Relaxed point defects in ZrGeRu2 (Fm-3m)

Each is one defect in a periodic cell, named by the atoms that it adds and removes. Nearby atoms may have rearranged, and its site needn't be the most stable one. Unless it was free, the lattice is the bulk crystal's, which may come from another functional.

Ru in place of one Ge atom (Ge12Ru27Zr13, charge -3, atomic moments summing to 3.1 μB), relaxed in r2SCAN+rVV10:
52
Lattice="9.3412 -3.1137 0 0 -9.3412 -3.1137 -3.1137 0 -9.3412" pbc="T T T"
Ru -1.632 -7.85 -10.964
Ru 1.6 -7.839 -10.954
Ru 4.669 -10.897 -10.892
Ru 4.659 -7.792 -10.904
Zr -0.008 -9.271 -9.351
Ge 3.125 -9.341 -9.35
Zr 6.292 -9.341 -9.345
Ru -0.01 -6.231 -9.348
Zr 3.031 -6.237 -9.347
Ge 6.2 -6.236 -9.341
Zr -0.011 -3.194 -9.341
Ge 3.104 -3.115 -9.34
Ru 4.664 -10.895 -7.791
Ru 4.664 -7.785 -7.788
Ru 4.654 -4.681 -7.799
Ru -1.557 -1.559 -7.785
Ru 1.539 -1.564 -7.793
Ru 1.605 -7.853 -7.744
Ru -1.615 -7.835 -7.736
Ru -1.617 -4.626 -7.737
Ru 1.613 -4.615 -7.727
Zr -0.001 -6.23 -6.311
Zr 3.12 -9.356 -6.215
Ge -0.001 -9.344 -6.229
Ge 6.213 -9.335 -6.232
Ge 3.104 -6.234 -6.211
Zr 6.203 -6.219 -6.222
Ge -0.007 -3.1 -6.235
Zr 3.116 -3.102 -6.217
Ge 6.22 -3.121 -6.238
Ru 4.666 -10.905 -4.659
Ru 7.783 -10.903 -4.684
Ru 1.55 -7.782 -4.67
Ru 4.655 -7.783 -4.675
Ru 7.781 -7.793 -4.675
Ru 1.544 -4.681 -4.68
Ru 4.653 -4.674 -4.666
Ru 7.77 -4.674 -4.692
Ru 1.547 -1.557 -4.673
Ge 3.102 -9.366 -3.117
Zr 6.233 -9.359 -3.129
Ge -0.01 -6.23 -3.14
Ge 6.222 -6.241 -3.119
Zr -0.026 -3.107 -3.136
Ge 3.095 -3.12 -3.122
Zr 6.218 -3.118 -3.119
Zr 3.095 -6.234 -3.038
Ru 7.773 -4.682 -1.56
Ru 1.488 -4.609 -1.607
Ru 4.711 -4.628 -1.613
Ru 1.549 -1.566 -1.564
Zr 9.32 -3.136 -0.019

Zr in place of one Ru atom (Ge13Ru25Zr14, charge -2), relaxed in r2SCAN+rVV10:
52
Lattice="9.3412 -3.1137 0 0 -9.3412 -3.1137 -3.1137 0 -9.3412" pbc="T T T"
Ru 4.64 -10.888 -10.893
Zr -1.576 -7.772 -10.909
Ru 1.561 -7.785 -10.911
Ru 4.668 -7.778 -10.916
Ge 3.096 -9.331 -9.36
Zr 3.109 -6.237 -9.355
Zr -0.025 -3.118 -9.35
Zr 0.003 -9.366 -9.296
Zr 6.188 -9.318 -9.287
Ge -0.028 -6.246 -9.326
Ge 6.231 -6.228 -9.342
Ge 3.095 -3.11 -9.339
Ru 4.633 -10.905 -7.772
Ru 1.563 -7.781 -7.787
Ru 4.67 -7.792 -7.772
Ru -1.57 -4.674 -7.77
Ru 1.539 -4.672 -7.794
Ru 4.645 -4.695 -7.8
Ru -1.573 -1.56 -7.785
Ru 1.528 -1.568 -7.804
Ru -1.576 -7.798 -7.712
Zr 3.098 -3.106 -6.254
Ge 6.224 -9.351 -6.213
Ge -0.013 -9.327 -6.229
Zr 3.1 -9.345 -6.24
Zr -0.009 -6.23 -6.23
Ge 3.093 -6.228 -6.249
Zr 6.218 -6.224 -6.232
Ge -0.022 -3.116 -6.244
Ge 6.209 -3.107 -6.194
Ru 4.654 -10.894 -4.665
Ru 7.738 -10.9 -4.677
Ru 1.557 -7.785 -4.734
Ru 4.673 -7.784 -4.703
Ru 7.782 -7.782 -4.669
Ru 1.546 -4.652 -4.711
Ru 4.654 -4.663 -4.688
Ru 7.758 -4.698 -4.655
Ru 1.558 -1.568 -4.674
Ge 3.101 -9.349 -3.162
Zr 3.128 -6.196 -3.17
Zr 6.215 -9.34 -3.114
Ge -0.009 -6.227 -3.146
Ge 6.218 -6.24 -3.11
Zr -0.006 -3.121 -3.123
Ge 3.102 -3.117 -3.113
Zr 6.206 -3.126 -3.108
Ru 4.675 -4.665 -1.558
Ru 7.776 -4.681 -1.567
Ru 1.553 -4.648 -1.561
Ru 1.535 -1.557 -1.598
Zr 9.304 -3.136 -0.05

Ru in place of one Zr atom (Ge27Ru55Zr26, charge +1, atomic moments summing to 1 μB), relaxed in r2SCAN+rVV10:
108
Lattice="-9.3412 0 9.3412 0 9.3412 9.3412 -9.3412 9.3412 0" pbc="T T T"
Ru 0 0 0.001
Zr -3.103 3.104 -0.001
Zr -6.238 6.236 0.002
Ru -1.514 1.518 1.511
Ru -7.832 7.835 1.508
Ru -4.672 4.674 1.552
Zr -3.1 -0.001 3.1
Zr -6.227 3.114 3.115
Ge -3.11 3.107 3.11
Zr -9.341 6.237 3.102
Ge -6.231 6.231 3.112
Zr -3.114 6.227 3.114
Ge -9.342 9.341 3.117
Zr -6.241 9.341 3.1
Ru -4.672 1.555 4.67
Ru -7.791 4.674 4.671
Ru -4.67 4.666 4.672
Ru -1.553 4.674 4.67
Ru -10.898 7.789 4.666
Ru -7.784 7.78 4.668
Ru -4.672 7.794 4.67
Ru -10.896 10.893 4.668
Ru -7.786 10.901 4.666
Zr -6.242 0 6.242
Zr -9.342 3.103 6.24
Ge -6.232 3.107 6.232
Zr -3.115 3.114 6.227
Ge -9.342 6.223 6.223
Zr -6.228 6.227 6.228
Ge -3.111 6.231 6.231
Zr -0.002 6.237 6.24
Ge -12.46 9.341 6.223
Zr -9.342 9.341 6.23
Ge -6.222 9.341 6.222
Zr -3.101 9.341 6.242
Ge -9.341 12.458 6.223
Zr -6.227 12.455 6.228
Ru -7.829 1.518 7.829
Ru -10.899 4.673 7.785
Ru -7.785 4.661 7.787
Ru -4.672 4.674 7.789
Ru -14.017 7.789 7.786
Ru -10.9 7.777 7.783
Ru -7.783 7.787 7.781
Ru -4.666 7.78 7.786
Ru -1.513 7.834 7.831
Ru -14.015 10.892 7.788
Ru -10.902 10.905 7.781
Ru -7.781 10.895 7.783
Ru -4.668 10.902 7.784
Ru -10.896 14.009 7.787
Ru -7.786 14.021 7.785
Ge -9.341 3.109 9.342
Zr -6.239 3.104 9.342
Ge -12.46 6.223 9.342
Zr -9.341 6.227 9.342
Ge -6.223 6.223 9.341
Zr -3.103 6.236 9.341
Ge -15.566 9.341 9.341
Zr -12.453 9.341 9.341
Ge -9.341 9.341 9.342
Zr -6.23 9.34 9.342
Ge -3.117 9.34 9.342
Ge -12.46 12.458 9.342
Zr -9.342 12.455 9.342
Ge -6.223 12.458 9.341
Ge -9.342 15.573 9.342
Ru -10.897 4.661 10.898
Ru -7.787 4.673 10.896
Ru -14.015 7.78 10.899
Ru -10.902 7.787 10.9
Ru -7.781 7.777 10.902
Ru -4.668 7.789 10.896
Ru -17.17 10.848 10.853
Ru -14.017 10.901 10.898
Ru -10.9 10.895 10.902
Ru -7.783 10.905 10.9
Ru -4.666 10.892 10.898
Ru -14.011 14.008 10.895
Ru -10.898 14.02 10.897
Ru -7.784 14.009 10.899
Ru -10.854 17.163 10.855
Zr -9.34 3.104 12.443
Ge -9.342 6.223 12.46
Ge -12.461 9.341 12.461
Zr -9.341 9.341 12.453
Ge -6.223 9.341 12.461
Ge -15.572 12.45 12.452
Zr -12.455 12.455 12.456
Ge -9.341 12.458 12.46
Zr -15.568 15.568 12.456
Ge -12.451 15.574 12.451
Ru -10.897 7.78 14.018
Ru -7.787 7.789 14.015
Ru -14.011 10.887 14.013
Ru -10.899 10.901 14.015
Ru -7.785 10.892 14.018
Ru -17.131 14.007 14.014
Ru -14.013 14.016 14.011
Ru -10.892 14.007 14.013
Ru -14.011 17.127 14.013
Ge -9.341 9.341 15.566
Ge -12.452 12.45 15.572
Ge -15.573 15.574 15.573
Zr -12.456 15.568 15.568
Ru -14.011 14.007 17.132
Ru -10.851 10.847 17.175
Ru -17.169 17.163 17.172

Ru in place of one Ge atom (Ge26Ru55Zr27, charge +2), relaxed in r2SCAN+rVV10:
108
Lattice="-9.3412 0 9.3412 0 9.3412 9.3412 -9.3412 9.3412 0" pbc="T T T"
Zr -3.117 3.114 0.003
Zr -6.227 6.227 0.001
Ru -1.553 1.558 1.552
Ru -4.674 4.674 1.558
Ru -7.786 7.797 1.555
Zr -3.114 0 3.114
Zr -6.227 3.114 3.114
Ge -3.117 3.114 3.116
Zr -0.009 3.113 3.116
Zr -9.341 6.228 3.114
Ge -6.228 6.225 3.114
Zr -3.115 6.227 3.115
Ge -9.342 9.34 3.115
Ru -4.671 1.56 4.671
Ru -7.784 4.674 4.668
Ru -4.669 4.666 4.673
Ru -1.553 4.678 4.672
Ru -10.899 7.787 4.67
Ru -7.785 7.784 4.675
Ru -4.67 7.797 4.672
Ru -10.892 10.891 4.675
Ru -7.785 10.906 4.67
Zr -6.227 0 6.227
Zr -9.337 3.114 6.225
Ge -6.226 3.113 6.226
Zr -3.113 3.114 6.228
Zr -12.452 6.229 6.23
Ge -9.34 6.225 6.227
Zr -6.227 6.226 6.226
Ge -3.115 6.227 6.226
Zr -0.002 6.232 6.229
Ge -12.455 9.341 6.227
Zr -9.343 9.337 6.229
Ge -6.229 9.339 6.231
Zr -3.111 9.34 6.23
Ge -9.345 12.455 6.232
Zr -6.229 12.455 6.233
Ru -7.789 1.558 7.789
Ru -10.899 4.668 7.784
Ru -7.787 4.671 7.792
Ru -4.67 4.678 7.789
Ru -14.013 7.787 7.783
Ru -10.896 7.778 7.786
Ru -7.783 7.787 7.784
Ru -4.672 7.782 7.785
Ru -1.559 7.791 7.783
Ru -14.009 10.891 7.791
Ru -10.899 10.898 7.784
Ru -7.785 10.891 7.781
Ru -4.668 10.898 7.777
Ru -10.897 14.012 7.786
Ru -7.787 14.019 7.778
Ge -9.344 3.114 9.337
Zr -6.225 3.114 9.336
Ge -12.456 6.225 9.342
Zr -9.344 6.229 9.339
Ge -6.225 6.23 9.338
Zr -3.112 6.232 9.34
Ge -15.567 9.34 9.339
Zr -12.453 9.337 9.34
Ge -9.34 9.342 9.343
Zr -6.228 9.342 9.343
Ge -3.115 9.344 9.342
Zr -0.003 9.34 9.339
Ge -12.451 12.455 9.337
Zr -9.342 12.455 9.342
Ge -6.229 12.455 9.344
Ge -9.341 15.569 9.342
Ru -10.891 4.67 10.895
Ru -7.781 4.657 10.903
Ru -14.009 7.784 10.898
Ru -10.899 7.787 10.899
Ru -7.785 7.772 10.898
Ru -4.67 7.785 10.895
Ru -17.123 10.911 10.903
Ru -14.01 10.906 10.899
Ru -10.902 10.891 10.897
Ru -7.785 10.903 10.897
Ru -4.671 10.895 10.902
Ru -14.011 14.005 10.899
Ru -10.904 14.019 10.894
Ru -7.784 14.009 10.899
Ru -10.897 17.123 10.899
Ge -9.343 6.229 12.456
Zr -15.569 9.344 12.455
Ge -12.453 9.34 12.454
Zr -9.34 9.342 12.454
Ge -6.227 9.344 12.455
Ru -15.568 12.455 12.455
Zr -12.445 12.455 12.453
Ge -9.337 12.455 12.453
Zr -15.568 15.566 12.455
Ge -12.454 15.57 12.454
Ru -10.897 7.782 14.011
Ru -7.787 7.785 14.013
Ru -14.015 10.911 14.008
Ru -10.904 10.898 14.015
Ru -7.781 10.894 14.012
Ru -17.127 14.004 14.011
Ru -14.014 13.999 14.007
Ru -10.902 14.011 14.017
Ru -14.01 17.113 14.014
Ge -9.34 9.344 15.568
Ge -12.452 12.455 15.573
Ge -15.57 15.57 15.571
Ru -10.897 10.901 17.127
Ru -14.007 14.011 17.121
Ru -17.124 17.123 17.127

Ge in place of one Ru atom (Ge28Ru53Zr27, charge +4), relaxed in r2SCAN+rVV10:
108
Lattice="-9.3412 0 9.3412 0 9.3412 9.3412 -9.3412 9.3412 0" pbc="T T T"
Ru -1.524 1.567 1.541
Ru -4.67 4.674 1.555
Ru -7.784 7.807 1.554
Zr -3.116 0.003 3.111
Ge -3.12 3.119 3.115
Ge -6.229 6.211 3.109
Zr -6.207 9.306 3.126
Ge -9.408 9.253 3.175
Ru -7.772 10.906 4.626
Ru -4.662 1.562 4.676
Ru -7.782 4.674 4.666
Ru -4.665 4.664 4.673
Ru -1.546 4.673 4.656
Ru -10.903 7.779 4.672
Ru -7.781 7.773 4.671
Ru -4.675 7.789 4.663
Ru -10.886 10.889 4.658
Zr -6.225 0.003 6.221
Ge -6.223 3.119 6.221
Zr -3.114 3.116 6.226
Zr -12.453 6.23 6.225
Ge -9.339 6.227 6.229
Zr -6.229 6.222 6.229
Ge -3.113 6.226 6.227
Ge -12.454 9.341 6.225
Zr -9.339 9.346 6.225
Ge -6.214 9.332 6.226
Ge -9.344 12.461 6.23
Zr -6.231 12.45 6.232
Ru -7.797 1.566 7.805
Ru -10.908 4.688 7.771
Ru -7.784 4.661 7.791
Ru -4.686 4.669 7.797
Ru -14.007 7.779 7.776
Ru -10.893 7.778 7.784
Ru -7.781 7.795 7.779
Ru -4.668 7.773 7.783
Ru -1.55 7.793 7.787
Ru -14.02 10.889 7.795
Ru -10.906 10.904 7.771
Ru -7.785 10.888 7.777
Ru -4.677 10.901 7.786
Ru -10.899 14.005 7.779
Ru -7.787 14.014 7.78
Zr -6.225 3.127 9.338
Ge -9.415 3.206 9.266
Ge -12.45 6.227 9.339
Zr -9.335 6.246 9.344
Ge -6.228 6.237 9.341
Zr -3.115 6.223 9.339
Ge -15.504 9.257 9.275
Zr -12.449 9.345 9.337
Ge -9.342 9.341 9.336
Zr -6.228 9.343 9.341
Ge -3.113 9.332 9.328
Zr -9.344 12.443 9.334
Ge -12.45 12.46 9.335
Ge -6.227 12.458 9.339
Zr -3.123 12.451 9.343
Ge -9.337 15.555 9.341
Zr -6.23 15.553 9.342
Zr -9.35 18.655 9.326
Ru -10.89 4.664 10.893
Ru -7.784 4.68 10.896
Ru -14.006 7.773 10.895
Ru -10.9 7.795 10.897
Ru -7.781 7.794 10.896
Ru -4.667 7.794 10.892
Ge -17.128 10.911 10.917
Ru -14.041 10.906 10.909
Ru -10.898 10.889 10.892
Ru -7.784 10.901 10.893
Ru -4.665 10.888 10.9
Ru -14.016 14.004 10.897
Ru -10.897 14.015 10.89
Ru -7.782 13.981 10.896
Ru -10.898 17.117 10.895
Zr -6.229 6.246 12.448
Zr -9.337 9.344 12.449
Zr -12.443 12.453 12.447
Zr -9.337 15.553 12.448
Zr -9.351 3.141 12.461
Zr -12.451 6.223 12.45
Ge -9.337 6.241 12.451
Ge -12.45 9.333 12.463
Ge -6.224 9.34 12.455
Zr -6.223 12.443 12.456
Ge -9.34 12.458 12.452
Ge -15.489 12.553 12.526
Ge -12.457 15.568 12.452
Ru -10.895 7.774 14.01
Ru -7.786 7.795 14.011
Ru -14.006 10.896 14.012
Ru -10.892 10.902 14.001
Ru -7.778 10.889 14.012
Ru -17.122 14.006 14.006
Ru -14.001 14.029 14.019
Ru -10.894 14 14.008
Ru -14.011 17.118 14.009
Zr -9.339 6.224 15.564
Zr -12.453 9.346 15.566
Ge -9.351 9.332 15.564
Ge -12.454 12.454 15.567
Zr -9.336 12.451 15.555
Ge -15.568 15.568 15.563
Ru -10.898 10.897 17.121
Ru -14.012 13.998 17.125
Ru -17.124 17.115 17.121

One Ru vacancy (Ge27Ru53Zr27, charge -2), relaxed in r2SCAN+rVV10:
107
Lattice="-9.3412 0 9.3412 0 9.3412 9.3412 -9.3412 9.3412 0" pbc="T T T"
Ru -1.598 1.563 1.558
Ru -4.668 4.677 1.561
Ru -7.784 7.745 1.558
Zr -6.224 3.115 3.117
Ge -3.095 3.11 3.114
Ge -6.229 6.244 3.112
Zr -3.113 6.225 3.121
Ge -9.334 9.348 3.108
Ru -1.521 4.637 4.636
Ru -4.707 7.822 4.634
Ru -4.667 1.565 4.675
Ru -7.781 4.677 4.674
Ru -4.668 4.664 4.674
Ru -10.894 7.789 4.669
Ru -7.777 7.784 4.669
Ru -10.892 10.896 4.669
Ru -7.785 10.905 4.712
Ge -6.227 3.11 6.246
Zr -3.112 3.123 6.229
Zr -12.453 6.222 6.23
Ge -9.332 6.224 6.23
Zr -6.219 6.225 6.229
Ge -3.113 6.227 6.228
Zr -0.005 6.225 6.23
Ge -12.454 9.348 6.229
Zr -9.344 9.335 6.237
Ge -6.23 9.343 6.211
Zr -3.112 9.337 6.23
Ge -9.339 12.452 6.212
Zr -6.225 12.455 6.236
Ru -7.784 1.564 7.744
Ru -4.705 4.637 7.82
Ru -10.89 4.665 7.792
Ru -7.777 4.66 7.792
Ru -14.015 7.79 7.789
Ru -10.9 7.773 7.784
Ru -7.782 7.783 7.783
Ru -4.665 7.775 7.784
Ru -1.52 7.822 7.821
Ru -14.014 10.895 7.792
Ru -10.901 10.906 7.782
Ru -7.783 10.889 7.806
Ru -4.669 10.9 7.784
Ru -10.896 14.005 7.787
Ru -7.788 14.018 7.783
Zr -9.342 6.23 9.342
Ge -6.228 6.207 9.345
Zr -3.112 6.226 9.335
Ge -15.575 9.348 9.348
Zr -12.446 9.335 9.34
Ge -9.334 9.345 9.349
Zr -6.223 9.334 9.34
Ge -3.095 9.342 9.346
Ge -12.471 12.451 9.344
Zr -9.342 12.456 9.342
Zr -3.119 12.454 9.342
Ge -9.337 15.585 9.345
Zr -6.224 15.56 9.34
Ge -9.327 3.098 9.357
Ge -12.454 6.224 9.351
Zr -18.578 9.441 9.445
Zr -15.67 12.35 9.444
Ge -6.234 12.446 9.351
Ru -10.891 4.66 10.906
Ru -7.784 4.711 10.899
Ru -14.014 7.785 10.906
Ru -10.9 7.783 10.901
Ru -7.781 7.794 10.901
Ru -4.667 7.782 10.896
Ru -13.971 10.905 10.898
Ru -10.878 10.889 10.9
Ru -7.784 10.896 10.9
Ru -4.687 10.888 10.902
Ru -14.014 14.001 10.896
Ru -10.901 14.019 10.895
Ru -7.782 13.99 10.901
Ru -10.891 17.125 10.896
Zr -15.67 9.439 12.354
Zr -18.578 12.35 12.354
Ge -15.579 12.441 12.444
Ge -9.332 12.446 12.448
Ge -12.454 15.565 12.449
Ge -9.338 6.207 12.454
Ge -12.471 9.342 12.453
Zr -9.343 9.334 12.46
Ge -6.232 9.344 12.451
Zr -12.446 12.455 12.459
Zr -15.566 15.571 12.459
Zr -9.344 15.56 12.459
Zr -12.461 18.676 12.461
Ru -10.899 7.775 14.018
Ru -7.786 7.783 14.015
Ru -14.016 10.886 14.008
Ru -10.899 10.9 14.014
Ru -7.78 10.889 13.995
Ru -17.129 14.002 14.01
Ru -14.017 14.007 14.007
Ru -10.898 14.006 14.018
Ru -14.006 17.113 14.019
Ge -9.336 9.342 15.588
Ge -12.454 12.444 15.571
Zr -9.341 12.454 15.563
Ge -15.576 15.565 15.57
Zr -15.564 18.676 15.562
Ru -10.889 10.886 17.134
Ru -14.007 14.007 17.126
Ru -17.128 17.125 17.132

One Zr vacancy (Ge27Ru54Zr26, charge -4), relaxed in r2SCAN+rVV10:
107
Lattice="-9.3412 0 9.3412 0 9.3412 9.3412 -9.3412 9.3412 0" pbc="T T T"
Zr -3.097 3.098 0
Zr -6.245 6.244 -0.001
Ru -1.546 1.548 1.543
Ru -7.795 7.797 1.546
Ru -4.672 4.677 1.558
Ge -9.342 9.341 3
Zr -3.097 0 3.097
Zr -6.223 3.119 3.118
Ge -3.09 3.091 3.09
Zr -0.001 3.097 3.096
Zr -9.342 6.244 3.096
Zr -3.119 6.224 3.119
Ge -6.251 6.25 3.09
Zr -6.246 9.341 3.095
Ru -4.672 1.561 4.668
Ru -7.782 4.677 4.669
Ru -4.669 4.667 4.672
Ru -1.561 4.676 4.669
Ru -10.898 7.792 4.674
Ru -7.786 7.78 4.675
Ru -4.672 7.787 4.669
Ru -10.895 10.891 4.677
Ru -7.788 10.902 4.673
Zr -6.244 0 6.243
Zr -9.341 3.098 6.244
Zr -3.119 3.119 6.222
Ge -9.341 6.225 6.223
Zr -6.222 6.224 6.221
Zr 0.001 6.244 6.244
Ge -12.458 9.342 6.224
Zr -9.34 9.341 6.218
Ge -6.224 9.341 6.223
Zr -3.095 9.342 6.245
Ge -9.341 12.458 6.223
Ge -6.251 3.09 6.251
Ge -3.09 6.251 6.251
Ru -7.798 1.548 7.796
Ru -10.898 4.682 7.784
Ru -7.784 4.674 7.787
Ru -4.672 4.676 7.781
Ru -14.008 7.792 7.784
Ru -10.897 7.78 7.786
Ru -7.786 7.791 7.783
Ru -4.674 7.78 7.788
Ru -1.547 7.798 7.793
Ru -14.005 10.891 7.787
Ru -10.899 10.903 7.783
Ru -7.784 10.892 7.786
Ru -4.676 10.903 7.785
Ru -10.896 14 7.786
Ru -7.787 14.009 7.784
Ge -9.342 3.002 9.34
Zr -6.245 3.097 9.34
Ge -12.459 6.225 9.341
Zr -9.342 6.222 9.34
Ge -6.223 6.225 9.341
Zr -3.096 6.244 9.341
Ge -15.683 9.341 9.34
Zr -12.464 9.341 9.342
Ge -9.341 9.341 9.341
Zr -6.219 9.342 9.339
Ge -3 9.342 9.341
Ge -12.459 12.458 9.341
Zr -9.341 12.46 9.341
Ge -6.224 12.458 9.341
Ge -9.341 15.681 9.341
Ru -10.895 4.674 10.898
Ru -7.787 4.683 10.895
Ru -14.006 7.78 10.897
Ru -10.899 7.791 10.896
Ru -7.784 7.78 10.899
Ru -4.677 7.792 10.894
Ru -17.135 10.885 10.888
Ru -14.009 10.903 10.894
Ru -10.896 10.892 10.898
Ru -7.786 10.903 10.896
Ru -4.675 10.891 10.897
Ru -14.01 14.006 10.901
Ru -10.898 14.009 10.895
Ru -7.784 14.001 10.898
Ru -10.884 17.135 10.886
Ge -15.593 12.432 12.431
Ge -12.431 15.593 12.431
Ge -9.341 6.225 12.459
Ge -12.459 9.341 12.459
Zr -9.343 9.342 12.463
Ge -6.225 9.341 12.457
Zr -12.46 12.459 12.46
Ge -9.341 12.458 12.459
Zr -15.564 15.564 12.459
Ru -10.894 7.78 14.009
Ru -7.787 7.792 14.004
Ru -14.01 10.896 14.013
Ru -10.897 10.903 14.006
Ru -7.785 10.891 14.007
Ru -17.122 14.007 14.013
Ru -14.013 14.016 14.01
Ru -10.9 14.006 14.013
Ru -14.01 17.122 14.013
Ge -12.432 12.432 15.591
Zr -15.563 12.459 15.562
Ge -15.592 15.592 15.592
Zr -12.46 15.564 15.563
Ge -9.341 9.341 15.681
Ru -10.888 10.886 17.135
Ru -14.01 14.006 17.124
Ru -17.137 17.134 17.139
